Relaxed structures from a DFT study of an O vacancy near the interface of amorphous ZrO2 on amorphous Al2O3

They can include metastable forms and reference structures, such as a clean host or a free molecule. Learned potentials proposed many of the starting structures, and made any amorphous part.

A periodic cell (Al52O157Zr40, charge +1, net moment 1 μB), relaxed in HSE06:
249
Lattice="11 0 0 0 11 0 0 0 23.5601" pbc="T T T"
Al 3.319 7.149 0.098
O 0.729 4.522 0.179
Zr 0.049 6.571 0.199
Zr 4.629 2.198 0.394
Zr 1.139 9.482 0.367
O 9.607 3.096 0.487
O 7.213 7.31 0.478
O 2.34 0.162 0.613
O 3.761 5.417 0.573
O 8.77 0.046 0.711
Zr 8.113 1.899 0.908
Zr 8.056 8.983 1.008
O 10.103 8.319 1.057
Zr 4.526 9.981 1.103
O 1.691 7.579 1.288
O 4.425 7.769 1.448
O 7.42 4.989 1.569
O 0.871 1.962 1.676
O 6.417 9.95 1.782
Zr 5.316 5.74 1.928
O 4.421 1.037 1.996
O 5.024 3.613 1.974
O 10.203 5.853 2.112
Zr 0.054 3.832 2.17
O 0.75 9.852 2.378
O 7.078 1.567 2.613
O 3.327 9.847 2.724
Zr 2.077 0.582 2.769
Zr 10.606 8.142 3.068
O 8.523 9.075 3.065
O 1.601 4.354 3.151
Zr 2.955 7.912 3.273
Zr 8.309 5.348 3.353
O 3.912 6.112 3.389
O 6.662 6.691 3.363
O 9.487 3.598 3.526
Zr 5.204 2.35 3.57
Zr 7.338 10.733 3.69
O 1.191 7.167 3.933
O 9.092 0.733 4.134
O 3.32 1.558 4.112
O 6.949 3.904 4.179
O 9.343 6.989 4.354
O 0.991 0.737 4.476
O 5.971 9.456 4.473
O 4.447 3.855 4.693
Zr 2.724 4.942 4.683
Zr 7.436 7.897 4.884
Zr 8.363 2.496 4.958
O 10.805 8.986 4.996
O 6.517 1.344 5.069
O 3.424 8.338 5.182
Zr 10.386 10.872 5.512
O 8.329 9.775 5.574
O 1.848 3.368 5.686
O 7.509 5.964 5.694
Zr 2.348 1.373 5.978
Zr 5.867 4.687 5.996
Zr 10.92 7.151 6.044
O 1.611 5.91 6.149
Zr 4.747 9.395 6.203
O 4.145 0.368 6.311
O 9.977 1.922 6.263
O 10.221 5.179 6.282
O 4.151 5.827 6.457
O 7.732 3.474 6.638
O 6.52 8.289 6.669
O 1.267 10.866 6.78
O 4.904 3.215 7.199
Zr 0.744 4.115 7.228
O 1.106 8.077 7.435
Zr 5.706 1.369 7.54
Zr 8.519 5.248 7.508
O 9.886 10.442 7.545
O 9.376 7.318 7.6
Zr 7.798 9.703 7.575
O 7.742 0.805 7.703
Zr 2.871 6.873 7.669
O 1.56 2.302 7.925
O 6.448 5.252 7.964
O 3.768 8.694 7.988
O 5.81 10.306 7.951
Zr 9.534 1.606 8.261
O 10.01 3.721 8.399
Zr 0.713 9.866 8.447
O 1.564 5.432 8.534
O 4 0.981 8.901
Zr 5.113 4.216 9.038
O 6.156 2.409 9.262
O 4.105 6.043 9.446
O 10.96 0.699 9.513
O 8.622 5.586 9.528
O 8.357 9.257 9.477
Zr 4.301 10.021 9.574
Zr 2.253 1.773 9.787
O 3.231 3.622 9.755
O 2.18 10.417 9.786
Zr 9.451 7.443 9.911
O 0.051 8.697 10.03
O 8.951 2.188 10.117
O 5.761 8.508 10.198
O 2.284 7.379 10.295
Zr 2.158 5.321 10.484
O 0.836 3.734 10.641
Zr 9.604 4.067 10.622
O 5.817 10.957 10.701
Zr 5.596 1.893 11.145
O 5.592 4.047 11.077
O 10.615 6.07 11.097
Zr 4.471 7.267 11.101
Zr 7.28 9.621 11.195
O 3.641 9.109 11.447
Zr 10.184 0.857 11.472
O 3.685 1.596 11.457
O 8.444 7.853 11.586
Zr 1.539 8.933 11.566
O 1.282 1.442 11.734
O 8.219 0.341 11.925
O 8.244 4.472 12.125
O 10.178 2.743 12.248
O 3.251 5.907 12.205
O 6.169 6.567 12.209
Al 6.526 4.836 12.284
O 10.951 10.108 12.294
Al 0.881 3.183 12.365
Al 2.718 1.215 12.923
O 6.462 2.106 12.948
Al 10.774 6.279 12.866
O 1.133 7.46 13.008
Al 7.557 7.351 13.119
O 0.688 4.79 13.213
O 6.983 9.105 13.164
O 2.1 10.473 13.417
Al 8.106 1.336 13.518
O 2.197 2.887 13.549
O 9.108 6.319 13.686
O 4.237 0.643 13.824
O 9.827 0.758 13.829
Al 2.753 6.585 13.812
O 6.623 4.63 14.046
Al 8.409 4.565 14.143
O 3.552 8.188 14.138
Al 0.309 10.671 14.075
Al 5.615 1.522 14.416
O 8.646 2.829 14.439
Al 3.573 10.017 14.44
O 7.023 0.455 14.715
O 4.389 5.87 14.663
Al 1.513 4.08 14.848
Al 6.853 9.678 14.844
O 6.777 7.341 14.91
O 0.839 1.19 15.093
Al 10.217 2.125 15.078
Al 4.903 7.54 15.188
Al 5.404 4.619 15.308
O 1.949 5.825 15.255
O 5.176 9.494 15.437
O 10.794 9.653 15.437
O 10.815 3.837 15.489
O 5.212 2.816 15.566
O 8.212 9.18 15.862
O 8.42 5.218 15.97
O 3.058 10.796 15.965
Al 8.193 7.311 16.097
Al 2.168 1.328 16.237
O 2.368 3.178 16.174
O 9.963 7.094 16.414
O 9.599 1.218 16.468
Al 10.23 5.194 16.616
Al 9.316 10.42 16.566
Al 0.032 8.471 16.736
O 4.301 7.356 16.85
Al 2.246 6.255 16.996
O 5.835 4.898 17.062
Al 4.327 10.301 17.19
Al 5.476 2.406 17.334
O 1.602 7.921 17.376
O 5.284 0.729 17.478
O 7.214 2.866 17.52
Al 7.623 4.678 17.514
O 0.702 5.506 17.546
Al 8.472 1.673 17.698
O 7.341 7.122 17.686
O 8.007 10.995 17.82
O 2.451 1.541 17.945
O 10.331 9.728 17.871
Al 2.5 3.383 17.965
Al 5.591 7.6 18
O 9.558 4.387 18.11
O 3.167 5.163 18.062
O 5.526 9.326 18.195
O 2.956 10.068 18.41
O 4.382 3.161 18.594
Al 4.869 4.967 18.62
Al 2.102 8.665 18.912
Al 6.868 10.228 18.872
O 1.144 3.554 19.151
Al 0.131 5.066 19.228
O 9.091 2.069 19.266
O 7.597 5.092 19.276
O 5.265 6.559 19.361
Al 8.019 6.944 19.45
Al 2.648 0.506 19.454
Al 10.647 10.398 19.507
O 9.746 6.827 19.684
O 7.7 8.862 19.662
O 0.826 0.648 19.767
Al 8.808 3.826 19.769
O 0.644 8.994 19.884
O 1.122 6.232 20.2
O 3.02 7.928 20.199
O 6.68 0.418 20.272
Al 0.983 2.322 20.406
O 2.731 2 20.479
O 5.348 4.404 20.46
Al 8.248 1.262 20.622
Al 3.959 3.209 20.587
Al 0.005 7.541 20.64
O 10.237 4.226 20.739
O 9.444 10.903 20.733
O 3.713 10.632 20.769
Al 2.692 6.314 21.031
O 7.874 2.969 21.11
O 7.242 6.971 21.139
Al 5.71 6.071 21.163
Al 5.245 0.261 21.436
O 2.989 4.53 21.365
Al 7.246 8.708 21.357
Al 3.951 8.881 21.396
O 5.046 2.213 21.615
O 5.655 9.365 21.648
Al 6.378 3.451 21.82
O 4.327 6.949 21.95
O 0.459 2.45 22.119
O 0.099 8.044 22.345
Al 10.345 3.876 22.549
O 8.381 9.317 22.527
Al 9.434 10.768 22.549
O 6.418 5.059 22.575
O 1.966 6.346 22.697
O 9.434 5.517 22.95
O 0.13 10.984 23.027
Al 2.495 4.554 23.131
O 3.138 8.937 23.077
O 5.066 0.306 23.22
Al 1.264 1.531 23.497
O 6.6 2.63 23.467
O 2.773 2.781 23.461
Al 7.759 5.732 23.507

A periodic cell (Al52O157Zr40), relaxed in HSE06:
249
Lattice="11 0 0 0 11 0 0 0 23.5601" pbc="T T T"
Al 3.282 7.143 0.103
O 0.71 4.506 0.178
Zr 0.029 6.547 0.2
Zr 1.092 9.477 0.345
Zr 4.621 2.203 0.389
O 9.602 3.065 0.492
O 7.133 7.285 0.482
O 2.319 0.141 0.597
O 3.738 5.416 0.573
Zr 8.125 1.796 0.734
O 8.806 10.933 0.891
Zr 8.042 8.951 1.023
O 10.082 8.267 1.066
Zr 4.502 9.976 1.086
O 1.669 7.566 1.294
O 4.393 7.768 1.444
O 7.41 5.004 1.566
O 0.873 1.948 1.674
O 6.376 9.899 1.773
Zr 5.332 5.758 1.889
O 4.359 1.036 1.984
O 5.006 3.627 1.978
O 10.19 5.814 2.109
Zr 0.035 3.803 2.169
O 0.737 9.842 2.368
O 7.009 1.51 2.507
O 3.321 9.836 2.729
Zr 2.089 0.578 2.753
O 1.597 4.335 3.142
Zr 10.612 8.148 3.063
O 8.509 9.045 3.091
Zr 8.315 5.344 3.335
Zr 2.956 7.902 3.265
O 3.918 6.111 3.379
O 6.665 6.696 3.366
Zr 5.221 2.343 3.535
O 9.509 3.613 3.567
Zr 7.35 10.765 3.616
O 1.188 7.161 3.942
O 9.096 0.743 4.126
O 3.327 1.558 4.11
O 6.965 3.897 4.168
O 9.364 6.983 4.358
O 1.001 0.73 4.468
O 5.996 9.493 4.47
O 4.463 3.848 4.694
Zr 2.739 4.92 4.651
Zr 7.458 7.917 4.862
O 6.543 1.354 5.025
Zr 8.38 2.502 4.961
O 10.826 8.992 4.994
O 3.444 8.332 5.182
Zr 10.387 10.872 5.504
O 8.368 9.772 5.591
O 1.856 3.361 5.686
O 7.521 5.973 5.696
Zr 2.359 1.371 5.959
Zr 5.888 4.686 5.981
Zr 10.951 7.146 6.017
O 1.64 5.902 6.132
Zr 4.771 9.405 6.181
O 4.164 0.38 6.312
O 9.997 1.923 6.264
O 10.243 5.188 6.291
O 4.181 5.827 6.46
O 7.746 3.483 6.638
O 6.532 8.301 6.654
O 1.284 10.865 6.778
O 4.921 3.219 7.199
Zr 0.764 4.12 7.226
O 1.122 8.074 7.423
Zr 5.717 1.373 7.544
Zr 8.531 5.266 7.503
Zr 2.901 6.875 7.64
O 9.387 7.324 7.611
Zr 7.814 9.705 7.564
O 9.905 10.451 7.551
O 7.755 0.812 7.694
O 1.571 2.306 7.932
O 5.824 10.31 7.949
O 6.464 5.257 7.965
O 3.782 8.698 7.981
Zr 9.551 1.608 8.256
O 10.028 3.725 8.4
Zr 0.73 9.862 8.435
O 1.589 5.443 8.526
O 4.016 0.986 8.908
Zr 5.128 4.225 9.03
O 6.168 2.415 9.263
O 4.115 6.052 9.448
O 10.975 0.703 9.516
O 8.633 5.59 9.528
O 8.37 9.266 9.477
Zr 4.314 10.022 9.564
Zr 2.261 1.774 9.784
O 3.245 3.624 9.754
O 2.193 10.421 9.779
Zr 9.464 7.45 9.902
O 0.066 8.7 10.03
O 8.961 2.19 10.11
O 5.768 8.511 10.198
O 2.296 7.385 10.322
Zr 2.174 5.325 10.477
O 0.849 3.74 10.642
Zr 9.615 4.071 10.612
O 5.825 10.963 10.702
Zr 5.6 1.899 11.145
O 5.602 4.054 11.073
O 10.627 6.074 11.093
Zr 4.472 7.276 11.106
Zr 7.29 9.625 11.19
O 3.652 9.122 11.449
Zr 10.191 0.86 11.466
O 3.691 1.602 11.465
O 8.453 7.856 11.582
Zr 1.548 8.94 11.57
O 1.288 1.446 11.735
O 8.226 0.348 11.922
O 8.254 4.474 12.115
O 10.182 2.744 12.24
O 3.26 5.902 12.212
O 6.177 6.577 12.204
Al 6.539 4.846 12.274
O 10.951 10.113 12.297
Al 0.883 3.186 12.365
Al 2.721 1.221 12.927
O 6.459 2.107 12.95
Al 10.783 6.28 12.863
O 1.139 7.462 13.012
Al 7.567 7.357 13.118
O 0.684 4.788 13.219
O 6.996 9.112 13.16
O 2.102 10.478 13.411
Al 8.108 1.344 13.515
O 2.196 2.889 13.552
O 9.116 6.32 13.68
O 4.23 0.657 13.844
O 9.822 0.762 13.844
Al 2.764 6.584 13.819
O 6.636 4.653 14.034
Al 8.418 4.572 14.14
O 3.554 8.193 14.138
Al 0.307 10.677 14.079
Al 5.617 1.528 14.433
O 8.649 2.836 14.436
Al 3.571 10.02 14.44
O 7.03 0.463 14.709
O 4.396 5.891 14.672
Al 6.862 9.69 14.839
Al 1.51 4.072 14.853
O 6.789 7.347 14.905
O 0.834 1.192 15.101
Al 10.206 2.123 15.103
Al 4.914 7.561 15.195
Al 5.423 4.645 15.303
O 1.952 5.817 15.257
O 5.183 9.504 15.419
O 10.797 9.656 15.434
O 5.227 2.856 15.543
O 10.813 3.836 15.496
O 8.218 9.191 15.857
O 8.418 5.215 15.972
O 3.029 10.764 15.965
Al 8.194 7.325 16.105
Al 2.169 1.314 16.241
O 2.369 3.17 16.177
O 9.962 7.093 16.408
O 9.595 1.233 16.509
Al 10.214 5.185 16.622
Al 9.307 10.432 16.584
Al 0.028 8.475 16.733
O 4.345 7.398 16.86
Al 2.209 6.24 17.002
O 5.844 4.891 17.065
Al 4.332 10.31 17.183
Al 5.48 2.442 17.314
O 5.242 0.774 17.352
O 1.602 7.916 17.365
O 7.224 2.854 17.542
Al 7.633 4.656 17.518
O 0.678 5.502 17.556
O 7.349 7.151 17.689
Al 8.482 1.664 17.781
O 8.002 10.986 17.829
O 2.44 1.531 17.947
O 10.329 9.72 17.87
Al 2.505 3.372 17.97
Al 5.617 7.651 18.019
O 9.543 4.357 18.109
O 3.163 5.176 18.056
O 5.551 9.383 18.208
O 2.968 10.064 18.411
O 4.373 3.172 18.582
Al 4.869 4.992 18.621
Al 2.107 8.66 18.902
Al 6.914 10.227 18.935
O 1.136 3.549 19.144
Al 0.116 5.056 19.243
O 7.593 5.104 19.264
O 9.079 2.05 19.359
O 5.282 6.588 19.361
Al 2.641 0.497 19.459
Al 8.01 6.934 19.464
Al 10.635 10.379 19.523
O 9.74 6.816 19.683
O 7.683 8.825 19.693
O 0.822 0.631 19.769
Al 8.785 3.82 19.79
O 0.651 8.978 19.872
O 1.115 6.229 20.196
O 3.019 7.92 20.19
O 6.68 0.429 20.288
Al 0.966 2.309 20.396
O 5.319 4.429 20.447
O 2.72 2.001 20.464
Al 3.943 3.215 20.58
Al 10.998 7.539 20.638
O 10.231 4.23 20.74
O 9.423 10.816 20.711
Al 8.263 1.272 20.815
O 3.709 10.633 20.775
Al 2.678 6.311 21.035
O 7.834 3.047 21.117
Al 5.689 6.084 21.171
O 7.246 6.948 21.171
Al 5.252 0.262 21.436
O 2.97 4.527 21.364
Al 7.24 8.69 21.395
Al 3.936 8.879 21.397
O 5.023 2.222 21.605
O 5.641 9.351 21.654
Al 6.338 3.471 21.832
O 4.3 6.95 21.95
O 0.46 2.447 22.109
O 0.087 8.031 22.346
Al 10.321 3.85 22.548
O 6.349 5.076 22.593
O 8.357 9.305 22.571
Al 9.348 10.828 22.568
O 1.942 6.334 22.696
O 9.407 5.5 22.953
O 0.088 10.986 23.04
Al 2.477 4.543 23.131
O 3.105 8.928 23.068
O 5.067 0.31 23.22
Al 1.241 1.515 23.489
O 6.551 2.679 23.473
O 2.759 2.774 23.456
Al 7.726 5.731 23.488

A periodic cell (Al104O315Zr80, charge +2), relaxed in HSE06:
499
Lattice="11 11 0 -11 11 0 0 0 23.5601" pbc="T T T"
Al 3.332 18.172 0.092
O 0.723 4.536 0.155
Zr 0.036 6.572 0.231
O 0.765 15.537 0.16
Zr 0.074 17.583 0.178
O -2.426 11.412 0.349
Zr 1.148 9.479 0.38
Zr -6.39 13.229 0.414
Zr 4.645 13.213 0.434
O -1.357 14.144 0.448
Zr 1.13 20.48 0.386
O -1.396 3.096 0.525
O 3.898 5.332 0.492
O -3.806 7.354 0.461
O 7.136 7.143 0.571
O -8.71 11.169 0.607
O 2.353 11.158 0.55
O 3.773 16.442 0.559
Zr 8.121 12.795 0.796
O -1.019 8.332 1.019
Zr 8.046 8.848 1.042
Zr -3.002 9.011 0.959
Zr 4.467 9.978 1.048
Zr -6.493 10.009 1.102
Zr -2.941 13.179 1.095
O -0.896 19.273 1.064
O 1.69 18.587 1.269
O 4.368 7.691 1.443
O 8.539 10.92 1.403
O 1.401 7.638 1.477
O -6.582 7.796 1.455
O -3.615 5.045 1.587
O 0.891 12.965 1.64
O -3.492 15.796 1.567
O 0.843 1.958 1.696
O 6.298 9.726 1.718
O -4.595 10.007 1.77
Zr -5.696 5.722 1.953
Zr 5.378 5.71 1.954
O 4.358 12.012 2.006
O -6.599 12.059 1.994
O -5.939 14.59 2.018
O 4.97 14.637 2.015
O -0.826 5.819 2.104
Zr 0.07 14.835 2.144
O -0.757 16.847 2.117
Zr -0.004 3.822 2.189
O 0.628 9.975 2.316
O 0.75 20.821 2.386
O 3.209 9.789 2.632
O 6.957 12.619 2.576
O -7.681 9.877 2.719
Zr 2.066 11.598 2.749
O -3.952 12.569 2.732
Zr -8.976 11.57 2.787
Zr -0.371 8.181 3.002
O -2.485 9.143 3.008
O 1.588 4.365 3.121
O 8.495 8.926 3.101
O 1.611 15.321 3.144
Zr -0.332 19.053 3.077
Zr 2.945 7.854 3.241
Zr 7.419 10.764 3.334
O -4.289 17.63 3.33
Zr 2.993 18.932 3.28
Zr -2.701 5.357 3.372
O 3.921 6.062 3.37
O -4.348 6.716 3.38
O -1.553 14.516 3.428
Zr -2.665 16.33 3.412
O 3.93 17.131 3.408
O -1.525 3.59 3.57
Zr -5.835 13.318 3.621
Zr 5.169 13.363 3.62
Zr -3.668 10.709 3.714
O 1.278 18.069 3.879
O 1.179 7.169 4.012
O -1.924 11.733 4.147
O -7.715 12.544 4.119
O 3.293 12.574 4.113
O -4.032 14.916 4.221
O 6.948 14.946 4.2
O -1.657 7.025 4.314
O 8.979 11.653 4.281
O -1.592 17.942 4.383
O -5.045 9.456 4.48
O 6.133 9.61 4.47
O -10.047 11.715 4.487
O 0.984 11.761 4.462
Zr 2.711 4.904 4.664
O -6.554 14.84 4.718
O 4.414 14.903 4.706
Zr 2.681 15.997 4.675
Zr -3.565 7.894 4.893
Zr 7.485 7.955 4.885
O -0.185 9.015 4.939
Zr -2.661 13.476 4.986
Zr 8.327 13.496 5.024
O -0.057 19.948 4.959
O 3.514 8.377 5.074
O -7.582 8.374 5.186
O -4.514 12.36 5.168
O 6.417 12.538 5.188
Zr -0.607 10.877 5.498
O -2.675 9.767 5.564
Zr 10.389 10.799 5.562
O 1.815 3.353 5.661
O -3.477 5.98 5.697
O 8.582 9.487 5.743
O 1.841 14.401 5.692
O -3.467 16.985 5.701
Zr -0.02 7.158 5.963
Zr -8.679 12.364 5.994
Zr 2.334 12.397 5.971
Zr -5.126 15.721 6.008
Zr 5.843 15.72 5.996
O 1.647 5.89 6.147
Zr 4.786 9.443 6.144
Zr -0.116 18.156 6.106
Zr -6.255 9.406 6.223
O 1.583 16.939 6.179
O -0.984 1.935 6.273
O -0.765 5.231 6.293
O -6.868 11.38 6.327
O 4.133 11.399 6.293
O -1.023 12.931 6.264
O -0.79 16.151 6.277
O 4.175 5.859 6.451
O 4.14 16.876 6.461
O 6.494 8.323 6.643
O -3.239 3.507 6.677
O -4.485 8.293 6.676
O -3.27 14.466 6.667
O -9.733 10.847 6.792
O 1.27 10.873 6.764
Zr 0.747 4.126 7.222
O -6.085 14.236 7.21
O 4.889 14.261 7.203
Zr 0.743 15.124 7.238
O 1.12 8.075 7.392
Zr 5.733 12.41 7.442
Zr -2.478 5.298 7.514
O -1.101 10.433 7.526
Zr -5.268 12.383 7.513
Zr -2.474 16.221 7.538
O 1.101 19.099 7.47
O -1.664 7.367 7.624
Zr -3.184 9.684 7.579
Zr 7.802 9.712 7.596
O 9.913 10.481 7.617
O 7.772 11.814 7.619
Zr 2.897 6.878 7.675
O -3.235 11.794 7.707
Zr 2.862 17.89 7.691
O -1.564 18.244 7.682
O 1.597 2.315 7.916
O 3.779 8.719 7.931
O 5.814 10.355 7.918
O 1.551 13.308 7.927
O -4.556 5.288 7.962
O -7.233 8.712 8.002
O -5.176 10.32 7.954
O -4.542 16.273 7.969
Zr -1.448 1.627 8.251
Zr -1.453 12.598 8.262
O -0.964 3.744 8.408
Zr 0.726 9.859 8.425
O -0.991 14.722 8.414
O 1.573 5.441 8.531
O 1.561 16.44 8.549
Zr 0.731 20.878 8.489
O -6.982 11.995 8.922
O 3.997 11.997 8.886
Zr -5.872 15.22 9.039
Zr 5.13 15.227 9.036
O 6.172 13.412 9.222
O -4.819 13.415 9.254
O 4.121 6.052 9.434
O 4.108 17.05 9.449
O 0.011 0.757 9.526
O -2.376 5.595 9.539
O 8.364 9.238 9.474
O -2.62 9.29 9.491
Zr 4.316 10.035 9.527
O -0.037 11.676 9.507
Zr -6.682 10.037 9.58
O -2.393 16.561 9.568
O 3.244 3.636 9.755
O -8.803 10.43 9.816
O 2.193 10.409 9.767
Zr -8.741 12.784 9.794
Zr 2.284 12.775 9.772
O 3.242 14.63 9.764
Zr -1.539 7.458 9.894
Zr -1.531 18.421 9.926
O 0.073 8.692 10.014
O -2.043 2.197 10.114
O -2.026 13.179 10.128
O 0.054 19.708 10.056
O -5.221 8.512 10.194
O 5.773 8.509 10.171
O 2.313 7.393 10.27
O 2.292 18.389 10.297
Zr 2.173 5.326 10.473
Zr 2.168 16.323 10.489
O 0.855 3.74 10.649
Zr -1.383 4.08 10.619
O 0.838 14.742 10.642
Zr -1.388 15.058 10.636
O -5.176 10.958 10.724
O 5.839 10.955 10.671
O -0.372 6.075 11.091
Zr -6.514 7.273 11.095
Zr 4.482 7.282 11.089
Zr -5.399 12.897 11.126
Zr 5.627 12.89 11.107
O -5.397 15.048 11.077
O 5.621 15.045 11.069
O -0.377 17.071 11.109
Zr -3.705 9.626 11.196
Zr 7.288 9.619 11.191
O 3.661 9.123 11.434
Zr -0.801 0.875 11.467
Zr 1.563 8.941 11.543
O -7.341 9.11 11.454
Zr -0.795 11.849 11.467
O -7.312 12.624 11.46
O 3.719 12.593 11.454
O -2.547 7.857 11.58
O -2.552 18.855 11.592
Zr 1.556 19.938 11.577
O 1.306 12.441 11.722
O 1.291 1.456 11.758
O -2.762 11.338 11.926
O 8.236 11.336 11.919
O -2.74 4.485 12.136
O -0.813 2.758 12.249
O 3.255 5.922 12.195
O -4.821 6.569 12.213
O 6.173 6.564 12.209
O -2.748 15.466 12.152
O 3.267 16.913 12.202
Al -4.462 4.836 12.286
O -0.029 10.1 12.289
O -0.801 13.735 12.264
Al -4.471 15.833 12.289
O -0.03 21.127 12.29
Al 0.893 3.196 12.374
Al 0.901 14.181 12.357
Al -0.218 6.291 12.858
Al -8.27 12.231 12.925
Al 2.741 12.215 12.912
O -4.519 13.105 12.931
O 6.476 13.1 12.931
Al -0.217 17.28 12.877
O 1.145 7.468 12.997
O 1.143 18.461 13.015
Al -3.427 7.354 13.111
Al -3.442 18.352 13.113
O 0.694 4.804 13.224
O -3.997 9.109 13.169
O 6.973 9.103 13.158
O 0.703 15.791 13.211
O -8.884 10.481 13.422
O 2.117 10.472 13.417
Al -2.879 12.332 13.508
Al 8.117 12.339 13.512
O 2.219 13.89 13.538
O 2.212 2.905 13.561
O -1.881 6.334 13.692
O -1.89 17.328 13.692
Al 2.745 6.593 13.802
O -6.739 11.643 13.797
O 4.246 11.646 13.833
O -1.156 11.749 13.817
O 9.832 11.767 13.836
Al 2.762 17.587 13.8
O -4.365 4.624 14.05
Al -2.577 4.569 14.14
O -7.435 8.191 14.131
O 3.56 8.187 14.136
Al -10.678 10.687 14.059
Al 0.328 10.662 14.069
O -4.385 15.61 14.052
Al -2.594 15.559 14.138
O -2.348 2.833 14.444
Al -7.406 10.027 14.428
Al 3.587 10.017 14.442
Al -5.37 12.528 14.388
Al 5.632 12.524 14.399
O -2.344 13.823 14.439
O 4.381 5.856 14.659
O -3.969 11.462 14.718
O 7.034 11.453 14.709
O 4.408 16.859 14.651
Al -4.14 9.68 14.843
Al 6.854 9.677 14.837
Al 1.534 15.082 14.837
Al 1.513 4.103 14.851
O 6.775 7.33 14.905
O -4.215 7.355 14.912
Al -0.753 13.13 15.033
O 0.848 1.203 15.088
Al -0.78 2.133 15.088
O 0.863 12.19 15.074
Al -6.09 7.53 15.17
Al 4.903 7.527 15.179
O 1.973 16.824 15.241
O 1.944 5.851 15.266
Al -5.607 15.605 15.31
Al 5.416 15.605 15.311
O -5.82 9.498 15.439
O 5.183 9.489 15.438
O -0.195 20.652 15.397
O -0.181 3.849 15.5
O -0.196 9.662 15.453
O -0.166 14.835 15.482
O -5.792 13.785 15.581
O 5.241 13.794 15.584
O 8.219 9.168 15.845
O -2.79 9.206 15.886
O -7.897 10.851 15.949
O -2.569 5.226 15.978
O 3.073 10.792 15.975
O -2.57 16.22 15.957
Al -2.806 7.325 16.101
Al -2.784 18.297 16.061
O 2.369 3.204 16.18
Al 2.185 12.331 16.225
Al -8.827 12.358 16.225
O 2.391 14.176 16.161
O -1.041 7.109 16.435
O -1.377 12.218 16.417
O -1.013 18.091 16.376
Al 9.316 10.423 16.54
O 9.628 12.226 16.491
Al -0.766 5.201 16.63
Al -1.667 10.436 16.565
Al -0.745 16.209 16.595
Al 0.057 19.468 16.686
O -6.73 7.327 16.823
O 4.297 7.348 16.844
Al 0.029 8.482 16.758
Al 2.25 6.273 17.008
Al 2.302 17.268 16.974
O -5.178 15.923 17.056
O 5.853 15.896 17.059
Al -6.679 10.312 17.185
Al 4.33 10.286 17.202
Al -5.519 13.384 17.345
O 1.626 18.93 17.34
O 1.593 7.934 17.412
Al 5.508 13.376 17.354
Al -3.365 4.659 17.509
O 5.308 11.698 17.542
O -3.795 13.912 17.5
O 7.242 13.85 17.55
Al -3.387 15.76 17.522
O 0.735 16.521 17.52
O 0.701 5.523 17.569
O -5.64 11.688 17.58
Al -2.518 12.742 17.584
O -3.675 7.164 17.675
Al 8.517 12.667 17.75
O -3.628 18.064 17.67
O 8.019 10.992 17.797
O -2.969 11.07 17.849
O -0.652 20.709 17.816
O -0.673 9.757 17.892
O 2.456 12.544 17.937
O -8.538 12.551 17.936
Al 2.495 3.393 17.97
Al -5.433 7.578 17.972
Al 5.611 7.58 17.978
Al 2.519 14.388 17.952
O -1.43 4.376 18.122
O 3.154 5.175 18.088
O -1.433 15.466 18.111
O 3.188 16.153 18.054
O -5.517 9.296 18.167
O 5.529 9.301 18.182
O -8.054 10.086 18.384
O 2.954 10.071 18.433
Al 4.856 4.961 18.61
O 4.404 14.149 18.592
O -6.623 14.157 18.57
Al 4.889 15.953 18.625
Al -4.221 10.293 18.78
Al 6.849 10.265 18.848
Al 2.075 8.687 18.945
Al 2.12 19.665 18.881
O -1.872 13.135 19.144
O 1.148 14.566 19.125
O 1.141 3.554 19.16
O -3.396 5.132 19.248
Al 0.129 5.059 19.246
Al 0.155 16.09 19.194
O -1.879 2.056 19.329
O 5.292 6.547 19.342
O -5.751 6.562 19.341
O -3.402 16.09 19.321
Al -2.988 6.985 19.415
Al -8.361 11.513 19.445
Al -0.332 21.383 19.425
Al -0.377 10.439 19.524
Al 2.651 11.526 19.45
Al -2.962 17.977 19.454
O 7.665 8.865 19.635
O -3.307 8.967 19.614
O -1.268 6.879 19.685
O -10.178 11.648 19.75
O -1.24 17.851 19.676
Al -2.211 3.839 19.779
O 0.816 11.671 19.769
Al -2.162 14.848 19.754
O 0.667 19.996 19.844
O 0.611 9.03 19.925
O 2.997 7.94 20.231
O -4.368 11.439 20.241
O 1.133 17.242 20.187
O 3.033 18.939 20.177
O 1.098 6.236 20.252
O 6.68 11.419 20.268
Al -2.81 12.27 20.344
Al 0.959 2.316 20.409
Al 0.988 13.352 20.394
O -5.661 15.383 20.439
O -8.283 13.005 20.48
O 2.732 13.019 20.468
O 5.336 15.431 20.459
O 9.432 10.783 20.592
Al -7.062 14.218 20.599
Al 3.969 14.22 20.591
Al 0.025 18.56 20.622
Al -0.015 7.555 20.666
O -7.303 10.635 20.75
Al 8.239 12.274 20.71
O -0.741 15.22 20.73
O -0.774 4.238 20.753
O 3.719 10.662 20.78
O -1.585 11.076 20.792
Al 2.68 6.317 21.05
O 7.804 14.031 21.047
Al 2.707 17.328 21.014
Al 5.791 6.036 21.11
Al -5.282 6.103 21.141
O -3.777 7.041 21.078
O -3.092 13.852 21.091
O -3.729 18.005 21.139
Al 7.243 8.739 21.342
Al -3.761 8.772 21.298
O 2.964 4.539 21.374
Al -7.049 8.889 21.392
Al 3.958 8.927 21.371
Al -5.795 11.281 21.438
Al 5.264 11.301 21.445
O 2.986 15.543 21.354
O -5.961 13.216 21.606
O 5.05 13.231 21.623
O -5.347 9.411 21.658
O 5.654 9.38 21.66
Al -4.595 14.401 21.782
Al 6.365 14.492 21.848
O 4.402 6.916 21.891
O -6.665 6.981 21.935
O 0.427 2.425 22.123
O 0.472 13.444 22.11
Al 9.496 10.627 22.341
O 0.092 19.082 22.325
O 0.127 8.046 22.37
O -2.593 9.328 22.481
Al -1.517 10.732 22.541
O 8.424 12.008 22.493
Al -0.604 14.896 22.536
O -4.465 16.007 22.486
Al -0.674 3.878 22.569
O -4.571 5.124 22.551
O 8.37 9.28 22.596
O 1.98 17.375 22.676
O 2.048 6.389 22.785
O -1.53 16.533 22.933
O -1.586 5.527 22.965
O 0.135 10.961 23.024
Al 2.499 4.552 23.149
O 3.182 8.885 23.078
O -7.861 8.957 23.072
Al 2.523 15.571 23.121
O 0.027 21.959 23.107
O -5.996 11.342 23.216
O 5.108 11.333 23.233
O 2.797 13.797 23.446
Al 1.224 1.542 23.521
O 2.747 2.778 23.474
Al -3.251 5.752 23.531
Al 3.569 7.069 23.517
Al 1.305 12.546 23.474
O -4.393 13.624 23.459
O 6.564 13.735 23.52
Al -3.198 16.636 23.536
